Relaxed structures from a DFT study of an adlayer of atomic H on Ir(111)

They can include metastable forms and reference structures, such as a clean host or a free molecule. Learned potentials proposed many of the starting structures, and made any amorphous part.

A slab (H10Ir96), relaxed in rev-vdW-DF2 with the first 64 atoms held:
106
Lattice="10.9144 0 0 -5.4572 9.4522 0 0 0 25" pbc="T T F"
Ir 1.364 0.788 6
Ir 4.093 0.788 6
Ir 6.822 0.788 6
Ir 9.55 0.788 6
Ir 0 3.151 6
Ir 2.729 3.151 6
Ir 5.457 3.151 6
Ir 8.186 3.151 6
Ir -1.364 5.514 6
Ir 1.364 5.514 6
Ir 4.093 5.514 6
Ir 6.822 5.514 6
Ir -2.729 7.877 6
Ir 0 7.877 6
Ir 2.729 7.877 6
Ir 5.457 7.877 6
Ir 0 0 8.228
Ir 2.729 0 8.228
Ir 5.457 0 8.228
Ir 8.186 0 8.228
Ir -1.364 2.363 8.228
Ir 1.364 2.363 8.228
Ir 4.093 2.363 8.228
Ir 6.822 2.363 8.228
Ir -2.729 4.726 8.228
Ir 0 4.726 8.228
Ir 2.729 4.726 8.228
Ir 5.457 4.726 8.228
Ir -4.093 7.089 8.228
Ir -1.364 7.089 8.228
Ir 1.364 7.089 8.228
Ir 4.093 7.089 8.228
Ir 0 1.575 10.456
Ir 2.729 1.575 10.456
Ir 5.457 1.575 10.456
Ir 8.186 1.575 10.456
Ir -1.364 3.938 10.456
Ir 1.364 3.938 10.456
Ir 4.093 3.938 10.456
Ir 6.822 3.938 10.456
Ir -2.729 6.301 10.456
Ir 0 6.301 10.456
Ir 2.729 6.301 10.456
Ir 5.457 6.301 10.456
Ir -4.093 8.665 10.456
Ir -1.364 8.665 10.456
Ir 1.364 8.665 10.456
Ir 4.093 8.665 10.456
Ir 1.364 0.788 12.684
Ir 4.093 0.788 12.684
Ir 6.822 0.788 12.684
Ir 9.55 0.788 12.684
Ir 0 3.151 12.684
Ir 2.729 3.151 12.684
Ir 5.457 3.151 12.684
Ir 8.186 3.151 12.684
Ir -1.364 5.514 12.684
Ir 1.364 5.514 12.684
Ir 4.093 5.514 12.684
Ir 6.822 5.514 12.684
Ir -2.729 7.877 12.684
Ir 0 7.877 12.684
Ir 2.729 7.877 12.684
Ir 5.457 7.877 12.684
Ir -1.36 2.356 14.908
Ir 1.374 2.355 14.904
Ir 4.101 2.356 14.914
Ir 6.826 2.356 14.915
Ir -2.725 4.724 14.912
Ir 0.004 4.721 14.89
Ir 2.737 4.719 14.904
Ir 5.463 4.718 14.9
Ir -4.085 7.082 14.914
Ir -1.36 7.082 14.915
Ir 1.369 7.082 14.908
Ir 4.103 7.081 14.904
Ir -5.449 9.445 14.904
Ir -2.723 9.444 14.9
Ir 2.732 9.447 14.89
Ir 0.004 9.45 14.912
Ir 2.725 1.541 17.089
Ir 8.215 1.523 17.093
Ir -1.318 3.929 17.088
Ir 1.347 3.939 17.088
Ir 6.825 3.949 17.109
Ir 4.101 3.958 17.119
Ir 0.029 6.249 17.093
Ir 5.453 6.267 17.089
Ir -4.085 8.684 17.119
Ir -1.361 8.675 17.109
Ir 1.41 8.655 17.088
Ir 4.076 8.665 17.088
Ir 5.474 1.516 17.211
Ir 0.014 1.565 17.155
Ir -2.712 6.242 17.211
Ir 2.743 6.291 17.155
H 5.448 3.12 18.148
H 8.195 3.126 18.111
H 2.728 3.167 18.125
H -2.738 7.846 18.148
H 0.008 7.854 18.111
H 5.456 7.894 18.126
H 5.485 1.157 18.765
H 0.014 1.549 18.753
H -2.7 5.882 18.765
H 2.742 6.276 18.753

A slab (H10Ir96), relaxed in rev-vdW-DF2 with the first 64 atoms held:
106
Lattice="10.9144 0 0 -5.4572 9.4522 0 0 0 25" pbc="T T F"
Ir 1.364 0.788 6
Ir 4.093 0.788 6
Ir 6.822 0.788 6
Ir 9.55 0.788 6
Ir 0 3.151 6
Ir 2.729 3.151 6
Ir 5.457 3.151 6
Ir 8.186 3.151 6
Ir -1.364 5.514 6
Ir 1.364 5.514 6
Ir 4.093 5.514 6
Ir 6.822 5.514 6
Ir -2.729 7.877 6
Ir 0 7.877 6
Ir 2.729 7.877 6
Ir 5.457 7.877 6
Ir 0 0 8.228
Ir 2.729 0 8.228
Ir 5.457 0 8.228
Ir 8.186 0 8.228
Ir -1.364 2.363 8.228
Ir 1.364 2.363 8.228
Ir 4.093 2.363 8.228
Ir 6.822 2.363 8.228
Ir -2.729 4.726 8.228
Ir 0 4.726 8.228
Ir 2.729 4.726 8.228
Ir 5.457 4.726 8.228
Ir -4.093 7.089 8.228
Ir -1.364 7.089 8.228
Ir 1.364 7.089 8.228
Ir 4.093 7.089 8.228
Ir 0 1.575 10.456
Ir 2.729 1.575 10.456
Ir 5.457 1.575 10.456
Ir 8.186 1.575 10.456
Ir -1.364 3.938 10.456
Ir 1.364 3.938 10.456
Ir 4.093 3.938 10.456
Ir 6.822 3.938 10.456
Ir -2.729 6.301 10.456
Ir 0 6.301 10.456
Ir 2.729 6.301 10.456
Ir 5.457 6.301 10.456
Ir -4.093 8.665 10.456
Ir -1.364 8.665 10.456
Ir 1.364 8.665 10.456
Ir 4.093 8.665 10.456
Ir 1.364 0.788 12.684
Ir 4.093 0.788 12.684
Ir 6.822 0.788 12.684
Ir 9.55 0.788 12.684
Ir 0 3.151 12.684
Ir 2.729 3.151 12.684
Ir 5.457 3.151 12.684
Ir 8.186 3.151 12.684
Ir -1.364 5.514 12.684
Ir 1.364 5.514 12.684
Ir 4.093 5.514 12.684
Ir 6.822 5.514 12.684
Ir -2.729 7.877 12.684
Ir 0 7.877 12.684
Ir 2.729 7.877 12.684
Ir 5.457 7.877 12.684
Ir 0.014 0.002 14.915
Ir 5.461 0.004 14.918
Ir 8.195 0.009 14.905
Ir 6.837 2.35 14.928
Ir -1.352 2.356 14.941
Ir 1.372 2.356 14.919
Ir 4.098 2.352 14.913
Ir -2.713 4.708 14.914
Ir 0.004 4.705 14.915
Ir 2.728 4.719 14.911
Ir 5.465 4.712 14.902
Ir -4.082 7.087 14.901
Ir -1.347 7.082 14.905
Ir 1.374 7.082 14.909
Ir 4.101 7.089 14.901
Ir -2.722 9.448 14.911
Ir 0.042 1.548 17.134
Ir 2.742 1.557 17.069
Ir 1.403 3.926 17.129
Ir 4.1 3.947 17.091
Ir 6.826 3.98 17.113
Ir -2.721 6.296 17.062
Ir 0.018 6.3 17.066
Ir 2.753 6.3 17.146
Ir 5.477 6.299 17.061
Ir -4.082 8.637 17.147
Ir -1.35 8.631 17.137
Ir 1.389 8.633 17.064
Ir 4.107 8.633 17.065
Ir 5.456 1.518 17.198
Ir 8.217 1.506 17.177
Ir -1.32 3.97 17.19
H 5.434 3.134 18.133
H 8.203 3.143 18.11
H 8.263 1.14 18.736
H 0.06 1.529 18.734
H 1.517 3.889 18.725
H -1.012 4.156 18.747
H 2.78 6.308 18.747
H -1.354 8.53 18.735
H -4.083 8.601 18.746
H 5.497 1.161 18.753

A slab (H10Ir96), relaxed in rev-vdW-DF2 with the first 64 atoms held:
106
Lattice="10.9144 0 0 -5.4572 9.4522 0 0 0 25" pbc="T T F"
Ir 1.364 0.788 6
Ir 4.093 0.788 6
Ir 6.822 0.788 6
Ir 9.55 0.788 6
Ir 0 3.151 6
Ir 2.729 3.151 6
Ir 5.457 3.151 6
Ir 8.186 3.151 6
Ir -1.364 5.514 6
Ir 1.364 5.514 6
Ir 4.093 5.514 6
Ir 6.822 5.514 6
Ir -2.729 7.877 6
Ir 0 7.877 6
Ir 2.729 7.877 6
Ir 5.457 7.877 6
Ir 0 0 8.228
Ir 2.729 0 8.228
Ir 5.457 0 8.228
Ir 8.186 0 8.228
Ir -1.364 2.363 8.228
Ir 1.364 2.363 8.228
Ir 4.093 2.363 8.228
Ir 6.822 2.363 8.228
Ir -2.729 4.726 8.228
Ir 0 4.726 8.228
Ir 2.729 4.726 8.228
Ir 5.457 4.726 8.228
Ir -4.093 7.089 8.228
Ir -1.364 7.089 8.228
Ir 1.364 7.089 8.228
Ir 4.093 7.089 8.228
Ir 0 1.575 10.456
Ir 2.729 1.575 10.456
Ir 5.457 1.575 10.456
Ir 8.186 1.575 10.456
Ir -1.364 3.938 10.456
Ir 1.364 3.938 10.456
Ir 4.093 3.938 10.456
Ir 6.822 3.938 10.456
Ir -2.729 6.301 10.456
Ir 0 6.301 10.456
Ir 2.729 6.301 10.456
Ir 5.457 6.301 10.456
Ir -4.093 8.665 10.456
Ir -1.364 8.665 10.456
Ir 1.364 8.665 10.456
Ir 4.093 8.665 10.456
Ir 1.364 0.788 12.684
Ir 4.093 0.788 12.684
Ir 6.822 0.788 12.684
Ir 9.55 0.788 12.684
Ir 0 3.151 12.684
Ir 2.729 3.151 12.684
Ir 5.457 3.151 12.684
Ir 8.186 3.151 12.684
Ir -1.364 5.514 12.684
Ir 1.364 5.514 12.684
Ir 4.093 5.514 12.684
Ir 6.822 5.514 12.684
Ir -2.729 7.877 12.684
Ir 0 7.877 12.684
Ir 2.729 7.877 12.684
Ir 5.457 7.877 12.684
Ir -1.356 2.358 14.913
Ir 1.369 2.357 14.912
Ir 4.101 2.358 14.913
Ir 6.826 2.357 14.912
Ir 0.003 4.715 14.898
Ir 2.732 4.718 14.907
Ir 5.461 4.715 14.898
Ir 8.189 4.718 14.907
Ir -1.358 7.079 14.906
Ir 1.366 7.078 14.908
Ir 4.1 7.079 14.906
Ir 6.823 7.078 14.908
Ir -2.725 9.45 14.891
Ir 2.732 9.45 14.891
Ir -5.452 9.451 14.909
Ir 0.005 9.451 14.909
Ir 2.743 1.515 17.087
Ir 8.2 1.515 17.087
Ir -1.354 3.955 17.117
Ir 1.371 3.954 17.11
Ir 4.104 3.955 17.117
Ir 6.828 3.954 17.11
Ir 0.009 6.273 17.092
Ir 5.467 6.273 17.092
Ir -4.05 8.656 17.09
Ir -1.386 8.66 17.086
Ir 1.407 8.656 17.09
Ir 4.071 8.66 17.087
Ir 0.017 1.513 17.215
Ir 5.474 1.513 17.215
Ir -2.718 6.292 17.15
Ir 2.74 6.292 17.15
H -0.024 3.13 18.148
H 5.433 3.13 18.148
H 2.729 3.19 18.134
H 8.186 3.19 18.135
H 0 7.846 18.11
H 5.457 7.846 18.11
H -2.709 6.272 18.749
H 2.748 6.272 18.749
H 0.044 1.161 18.771
H 5.502 1.161 18.771

A slab (H10Ir96), relaxed in rev-vdW-DF2 with the first 64 atoms held:
106
Lattice="10.9144 0 0 -5.4572 9.4522 0 0 0 25" pbc="T T F"
Ir 1.364 0.788 6
Ir 4.093 0.788 6
Ir 6.822 0.788 6
Ir 9.55 0.788 6
Ir 0 3.151 6
Ir 2.729 3.151 6
Ir 5.457 3.151 6
Ir 8.186 3.151 6
Ir -1.364 5.514 6
Ir 1.364 5.514 6
Ir 4.093 5.514 6
Ir 6.822 5.514 6
Ir -2.729 7.877 6
Ir 0 7.877 6
Ir 2.729 7.877 6
Ir 5.457 7.877 6
Ir 0 0 8.228
Ir 2.729 0 8.228
Ir 5.457 0 8.228
Ir 8.186 0 8.228
Ir -1.364 2.363 8.228
Ir 1.364 2.363 8.228
Ir 4.093 2.363 8.228
Ir 6.822 2.363 8.228
Ir -2.729 4.726 8.228
Ir 0 4.726 8.228
Ir 2.729 4.726 8.228
Ir 5.457 4.726 8.228
Ir -4.093 7.089 8.228
Ir -1.364 7.089 8.228
Ir 1.364 7.089 8.228
Ir 4.093 7.089 8.228
Ir 0 1.575 10.456
Ir 2.729 1.575 10.456
Ir 5.457 1.575 10.456
Ir 8.186 1.575 10.456
Ir -1.364 3.938 10.456
Ir 1.364 3.938 10.456
Ir 4.093 3.938 10.456
Ir 6.822 3.938 10.456
Ir -2.729 6.301 10.456
Ir 0 6.301 10.456
Ir 2.729 6.301 10.456
Ir 5.457 6.301 10.456
Ir -4.093 8.665 10.456
Ir -1.364 8.665 10.456
Ir 1.364 8.665 10.456
Ir 4.093 8.665 10.456
Ir 1.364 0.788 12.684
Ir 4.093 0.788 12.684
Ir 6.822 0.788 12.684
Ir 9.55 0.788 12.684
Ir 0 3.151 12.684
Ir 2.729 3.151 12.684
Ir 5.457 3.151 12.684
Ir 8.186 3.151 12.684
Ir -1.364 5.514 12.684
Ir 1.364 5.514 12.684
Ir 4.093 5.514 12.684
Ir 6.822 5.514 12.684
Ir -2.729 7.877 12.684
Ir 0 7.877 12.684
Ir 2.729 7.877 12.684
Ir 5.457 7.877 12.684
Ir 2.735 0.001 14.935
Ir 5.457 0.003 14.923
Ir 8.192 0.001 14.902
Ir 1.372 2.342 14.914
Ir 4.099 2.339 14.916
Ir -1.357 2.354 14.905
Ir 6.824 2.357 14.918
Ir -2.724 4.723 14.916
Ir 0.005 4.718 14.912
Ir 2.744 4.71 14.91
Ir 5.466 4.72 14.905
Ir -4.08 7.103 14.896
Ir -1.36 7.096 14.909
Ir 1.364 7.091 14.896
Ir 4.104 7.095 14.9
Ir -5.441 9.451 14.928
Ir -0.011 1.585 17.139
Ir 8.205 1.565 17.066
Ir -1.361 3.903 17.091
Ir 1.394 3.916 17.089
Ir 6.827 3.941 17.149
Ir 4.116 3.953 17.068
Ir -2.749 6.303 17.085
Ir 0.025 6.312 17.12
Ir 2.774 6.302 17.09
Ir 5.466 6.289 17.06
Ir -4.094 8.638 17.134
Ir 1.402 8.649 17.066
Ir 4.092 8.65 17.148
Ir 2.704 1.609 17.179
Ir 5.524 1.583 17.18
Ir -1.337 8.618 17.179
H 4.07 0.786 18.1
H -1.37 5.5 18.119
H 1.366 5.529 18.138
H -0.069 1.596 18.738
H 5.814 1.674 18.749
H 2.465 1.808 18.747
H 6.858 3.995 18.747
H -1.303 8.308 18.747
H -4.082 8.604 18.734
H 4.076 8.621 18.747

A slab (H10Ir96), relaxed in rev-vdW-DF2 with the first 64 atoms held:
106
Lattice="10.9144 0 0 -5.4572 9.4522 0 0 0 25" pbc="T T F"
Ir 1.364 0.788 6
Ir 4.093 0.788 6
Ir 6.822 0.788 6
Ir 9.55 0.788 6
Ir 0 3.151 6
Ir 2.729 3.151 6
Ir 5.457 3.151 6
Ir 8.186 3.151 6
Ir -1.364 5.514 6
Ir 1.364 5.514 6
Ir 4.093 5.514 6
Ir 6.822 5.514 6
Ir -2.729 7.877 6
Ir 0 7.877 6
Ir 2.729 7.877 6
Ir 5.457 7.877 6
Ir 0 0 8.228
Ir 2.729 0 8.228
Ir 5.457 0 8.228
Ir 8.186 0 8.228
Ir -1.364 2.363 8.228
Ir 1.364 2.363 8.228
Ir 4.093 2.363 8.228
Ir 6.822 2.363 8.228
Ir -2.729 4.726 8.228
Ir 0 4.726 8.228
Ir 2.729 4.726 8.228
Ir 5.457 4.726 8.228
Ir -4.093 7.089 8.228
Ir -1.364 7.089 8.228
Ir 1.364 7.089 8.228
Ir 4.093 7.089 8.228
Ir 0 1.575 10.456
Ir 2.729 1.575 10.456
Ir 5.457 1.575 10.456
Ir 8.186 1.575 10.456
Ir -1.364 3.938 10.456
Ir 1.364 3.938 10.456
Ir 4.093 3.938 10.456
Ir 6.822 3.938 10.456
Ir -2.729 6.301 10.456
Ir 0 6.301 10.456
Ir 2.729 6.301 10.456
Ir 5.457 6.301 10.456
Ir -4.093 8.664 10.456
Ir -1.364 8.664 10.456
Ir 1.364 8.664 10.456
Ir 4.093 8.664 10.456
Ir 1.364 0.788 12.684
Ir 4.093 0.788 12.684
Ir 6.822 0.788 12.684
Ir 9.55 0.788 12.684
Ir 0 3.151 12.684
Ir 2.729 3.151 12.684
Ir 5.457 3.151 12.684
Ir 8.186 3.151 12.684
Ir -1.364 5.514 12.684
Ir 1.364 5.514 12.684
Ir 4.093 5.514 12.684
Ir 6.822 5.514 12.684
Ir -2.729 7.877 12.684
Ir 0 7.877 12.684
Ir 2.729 7.877 12.684
Ir 5.457 7.877 12.684
Ir -1.347 2.359 14.917
Ir 1.377 2.356 14.922
Ir 4.096 2.357 14.918
Ir 6.834 2.357 14.908
Ir -2.712 4.723 14.926
Ir 0.01 4.717 14.914
Ir 2.738 4.716 14.935
Ir 5.464 4.727 14.908
Ir -4.084 7.087 14.921
Ir -1.357 7.084 14.919
Ir 1.368 7.075 14.909
Ir 4.103 7.086 14.917
Ir -5.443 9.445 14.937
Ir -2.721 9.449 14.918
Ir 0.003 9.446 14.923
Ir 2.743 9.449 14.904
Ir 0.013 1.567 17.135
Ir 2.744 1.567 17.071
Ir 5.482 1.566 17.146
Ir 8.189 1.566 17.064
Ir -1.362 3.925 17.137
Ir 1.375 3.932 17.134
Ir 4.12 3.929 17.141
Ir 6.829 3.927 17.068
Ir -2.723 6.284 17.141
Ir 0.019 6.299 17.068
Ir 2.737 6.304 17.142
Ir 5.473 6.283 17.068
Ir -4.078 8.654 17.135
Ir -1.339 8.655 17.136
Ir 1.385 8.653 17.067
Ir 4.091 8.658 17.14
H 0.037 1.555 18.734
H 5.533 1.55 18.746
H -1.357 3.908 18.737
H 1.395 3.92 18.733
H 4.167 3.922 18.741
H -2.709 6.258 18.74
H 2.738 6.308 18.741
H -4.051 8.64 18.734
H -1.299 8.641 18.735
H 4.091 8.651 18.739

A slab (H10Ir96), relaxed in rev-vdW-DF2 with the first 64 atoms held:
106
Lattice="10.9144 0 0 -5.4572 9.4522 0 0 0 25" pbc="T T F"
Ir 1.364 0.788 6
Ir 4.093 0.788 6
Ir 6.822 0.788 6
Ir 9.55 0.788 6
Ir 0 3.151 6
Ir 2.729 3.151 6
Ir 5.457 3.151 6
Ir 8.186 3.151 6
Ir -1.364 5.514 6
Ir 1.364 5.514 6
Ir 4.093 5.514 6
Ir 6.822 5.514 6
Ir -2.729 7.877 6
Ir 0 7.877 6
Ir 2.729 7.877 6
Ir 5.457 7.877 6
Ir 0 0 8.228
Ir 2.729 0 8.228
Ir 5.457 0 8.228
Ir 8.186 0 8.228
Ir -1.364 2.363 8.228
Ir 1.364 2.363 8.228
Ir 4.093 2.363 8.228
Ir 6.822 2.363 8.228
Ir -2.729 4.726 8.228
Ir 0 4.726 8.228
Ir 2.729 4.726 8.228
Ir 5.457 4.726 8.228
Ir -4.093 7.089 8.228
Ir -1.364 7.089 8.228
Ir 1.364 7.089 8.228
Ir 4.093 7.089 8.228
Ir 0 1.575 10.456
Ir 2.729 1.575 10.456
Ir 5.457 1.575 10.456
Ir 8.186 1.575 10.456
Ir -1.364 3.938 10.456
Ir 1.364 3.938 10.456
Ir 4.093 3.938 10.456
Ir 6.822 3.938 10.456
Ir -2.729 6.301 10.456
Ir 0 6.301 10.456
Ir 2.729 6.301 10.456
Ir 5.457 6.301 10.456
Ir -4.093 8.664 10.456
Ir -1.364 8.664 10.456
Ir 1.364 8.664 10.456
Ir 4.093 8.664 10.456
Ir 1.364 0.788 12.684
Ir 4.093 0.788 12.684
Ir 6.822 0.788 12.684
Ir 9.55 0.788 12.684
Ir 0 3.151 12.684
Ir 2.729 3.151 12.684
Ir 5.457 3.151 12.684
Ir 8.186 3.151 12.684
Ir -1.364 5.514 12.684
Ir 1.364 5.514 12.684
Ir 4.093 5.514 12.684
Ir 6.822 5.514 12.684
Ir -2.729 7.877 12.684
Ir 0 7.877 12.684
Ir 2.729 7.877 12.684
Ir 5.457 7.877 12.684
Ir 5.465 0 14.907
Ir -1.349 2.353 14.906
Ir 1.378 2.352 14.923
Ir 4.101 2.36 14.917
Ir 6.828 2.358 14.921
Ir -2.721 4.726 14.907
Ir 0.014 4.719 14.924
Ir 2.744 4.717 14.914
Ir 5.465 4.717 14.938
Ir -4.084 7.086 14.917
Ir -1.358 7.084 14.921
Ir 1.38 7.08 14.906
Ir 4.106 7.078 14.923
Ir -5.443 9.443 14.914
Ir -2.721 9.443 14.938
Ir 2.742 9.445 14.924
Ir 0.002 1.573 17.067
Ir 2.744 1.564 17.135
Ir 5.472 1.556 17.068
Ir 8.197 1.564 17.148
Ir -1.357 3.925 17.067
Ir 1.366 3.925 17.141
Ir 4.102 3.929 17.132
Ir 6.848 3.927 17.145
Ir -2.714 6.282 17.068
Ir 0.011 6.29 17.148
Ir 2.73 6.299 17.067
Ir 5.473 6.29 17.135
Ir -4.084 8.655 17.132
Ir -1.337 8.653 17.145
Ir 1.371 8.652 17.067
Ir 4.095 8.652 17.141
H 2.749 1.561 18.734
H 8.227 1.556 18.747
H 1.369 3.912 18.74
H 4.118 3.919 18.731
H 6.896 3.928 18.744
H 0.041 6.282 18.747
H 5.477 6.287 18.734
H -4.068 8.645 18.731
H 4.097 8.639 18.74
H -1.289 8.654 18.744

A slab (H10Ir96), relaxed in rev-vdW-DF2 with the first 64 atoms held:
106
Lattice="10.9144 0 0 -5.4572 9.4522 0 0 0 25" pbc="T T F"
Ir 1.364 0.788 6
Ir 4.093 0.788 6
Ir 6.822 0.788 6
Ir 9.55 0.788 6
Ir 0 3.151 6
Ir 2.729 3.151 6
Ir 5.457 3.151 6
Ir 8.186 3.151 6
Ir -1.364 5.514 6
Ir 1.364 5.514 6
Ir 4.093 5.514 6
Ir 6.822 5.514 6
Ir -2.729 7.877 6
Ir 0 7.877 6
Ir 2.729 7.877 6
Ir 5.457 7.877 6
Ir 0 0 8.228
Ir 2.729 0 8.228
Ir 5.457 0 8.228
Ir 8.186 0 8.228
Ir -1.364 2.363 8.228
Ir 1.364 2.363 8.228
Ir 4.093 2.363 8.228
Ir 6.822 2.363 8.228
Ir -2.729 4.726 8.228
Ir 0 4.726 8.228
Ir 2.729 4.726 8.228
Ir 5.457 4.726 8.228
Ir -4.093 7.089 8.228
Ir -1.364 7.089 8.228
Ir 1.364 7.089 8.228
Ir 4.093 7.089 8.228
Ir 0 1.575 10.456
Ir 2.729 1.575 10.456
Ir 5.457 1.575 10.456
Ir 8.186 1.575 10.456
Ir -1.364 3.938 10.456
Ir 1.364 3.938 10.456
Ir 4.093 3.938 10.456
Ir 6.822 3.938 10.456
Ir -2.729 6.301 10.456
Ir 0 6.301 10.456
Ir 2.729 6.301 10.456
Ir 5.457 6.301 10.456
Ir -4.093 8.664 10.456
Ir -1.364 8.664 10.456
Ir 1.364 8.664 10.456
Ir 4.093 8.664 10.456
Ir 1.364 0.788 12.684
Ir 4.093 0.788 12.684
Ir 6.822 0.788 12.684
Ir 9.55 0.788 12.684
Ir 0 3.151 12.684
Ir 2.729 3.151 12.684
Ir 5.457 3.151 12.684
Ir 8.186 3.151 12.684
Ir -1.364 5.514 12.684
Ir 1.364 5.514 12.684
Ir 4.093 5.514 12.684
Ir 6.822 5.514 12.684
Ir -2.729 7.877 12.684
Ir 0 7.877 12.684
Ir 2.729 7.877 12.684
Ir 5.457 7.877 12.684
Ir 0.018 0.004 14.919
Ir 2.74 0.002 14.916
Ir 5.463 0.003 14.919
Ir 8.198 0.008 14.908
Ir -1.356 2.359 14.931
Ir 1.376 2.36 14.922
Ir 4.103 2.36 14.922
Ir 6.834 2.359 14.932
Ir -2.716 4.708 14.927
Ir 0.011 4.709 14.919
Ir 2.74 4.716 14.935
Ir 5.468 4.709 14.919
Ir -4.085 7.08 14.909
Ir -1.351 7.081 14.909
Ir 1.374 7.081 14.909
Ir 4.102 7.081 14.909
Ir 0.02 1.559 17.134
Ir 2.744 1.565 17.071
Ir 5.467 1.557 17.134
Ir 8.201 1.551 17.135
Ir 1.381 3.933 17.133
Ir 4.109 3.934 17.136
Ir -1.347 3.951 17.136
Ir 6.835 3.952 17.138
Ir -2.713 6.299 17.066
Ir 0.012 6.304 17.067
Ir 5.473 6.306 17.065
Ir -4.084 8.643 17.146
Ir -1.346 8.647 17.143
Ir 1.389 8.648 17.065
Ir 4.101 8.647 17.065
Ir 2.74 6.315 17.151
H 0.055 1.538 18.733
H 5.474 1.537 18.733
H 8.224 1.497 18.734
H 1.403 3.92 18.732
H 4.135 3.915 18.735
H -1.325 3.965 18.735
H 6.863 3.962 18.737
H -4.07 8.603 18.745
H -1.313 8.617 18.743
H 2.763 6.338 18.751

A slab (H12Ir96), relaxed in rev-vdW-DF2 with the first 64 atoms held:
108
Lattice="10.9144 0 0 -5.4572 9.4522 0 0 0 25" pbc="T T F"
Ir 1.364 0.788 6
Ir 4.093 0.788 6
Ir 6.822 0.788 6
Ir 9.55 0.788 6
Ir 0 3.151 6
Ir 2.729 3.151 6
Ir 5.457 3.151 6
Ir 8.186 3.151 6
Ir -1.364 5.514 6
Ir 1.364 5.514 6
Ir 4.093 5.514 6
Ir 6.822 5.514 6
Ir -2.729 7.877 6
Ir 0 7.877 6
Ir 2.729 7.877 6
Ir 5.457 7.877 6
Ir 0 0 8.228
Ir 2.729 0 8.228
Ir 5.457 0 8.228
Ir 8.186 0 8.228
Ir -1.364 2.363 8.228
Ir 1.364 2.363 8.228
Ir 4.093 2.363 8.228
Ir 6.822 2.363 8.228
Ir -2.729 4.726 8.228
Ir 0 4.726 8.228
Ir 2.729 4.726 8.228
Ir 5.457 4.726 8.228
Ir -4.093 7.089 8.228
Ir -1.364 7.089 8.228
Ir 1.364 7.089 8.228
Ir 4.093 7.089 8.228
Ir 0 1.575 10.456
Ir 2.729 1.575 10.456
Ir 5.457 1.575 10.456
Ir 8.186 1.575 10.456
Ir -1.364 3.938 10.456
Ir 1.364 3.938 10.456
Ir 4.093 3.938 10.456
Ir 6.822 3.938 10.456
Ir -2.729 6.301 10.456
Ir 0 6.301 10.456
Ir 2.729 6.301 10.456
Ir 5.457 6.301 10.456
Ir -4.093 8.665 10.456
Ir -1.364 8.665 10.456
Ir 1.364 8.665 10.456
Ir 4.093 8.665 10.456
Ir 1.364 0.788 12.684
Ir 4.093 0.788 12.684
Ir 6.822 0.788 12.684
Ir 9.55 0.788 12.684
Ir 0 3.151 12.684
Ir 2.729 3.151 12.684
Ir 5.457 3.151 12.684
Ir 8.186 3.151 12.684
Ir -1.364 5.514 12.684
Ir 1.364 5.514 12.684
Ir 4.093 5.514 12.684
Ir 6.822 5.514 12.684
Ir -2.729 7.877 12.684
Ir 0 7.877 12.684
Ir 2.729 7.877 12.684
Ir 5.457 7.877 12.684
Ir -1.359 2.353 14.909
Ir 1.369 2.351 14.907
Ir 4.098 2.353 14.909
Ir 6.827 2.351 14.907
Ir -2.726 4.722 14.905
Ir 0.003 4.715 14.894
Ir 2.731 4.722 14.905
Ir 5.46 4.715 14.894
Ir -4.088 7.079 14.909
Ir -1.359 7.077 14.907
Ir 1.369 7.079 14.909
Ir 4.098 7.077 14.907
Ir -5.455 9.448 14.905
Ir -2.726 9.442 14.894
Ir 0.002 9.448 14.905
Ir 2.732 9.442 14.894
Ir 2.741 1.524 17.084
Ir 8.198 1.524 17.084
Ir -1.347 3.94 17.112
Ir 1.367 3.941 17.104
Ir 4.11 3.94 17.112
Ir 6.824 3.941 17.104
Ir 0.012 6.25 17.084
Ir 5.47 6.25 17.084
Ir -4.075 8.666 17.112
Ir -1.362 8.667 17.104
Ir 1.382 8.666 17.112
Ir 4.095 8.667 17.104
Ir 0.015 1.515 17.212
Ir 5.472 1.515 17.212
Ir -2.714 6.242 17.212
Ir 2.744 6.242 17.212
H 2.73 3.149 18.127
H 8.188 3.149 18.127
H 0.002 7.875 18.127
H 5.459 7.875 18.127
H -0.026 3.108 18.152
H 5.431 3.108 18.152
H -2.755 7.834 18.152
H 2.702 7.834 18.152
H 0.046 1.161 18.767
H 5.503 1.161 18.767
H -2.683 5.887 18.767
H 2.774 5.887 18.767
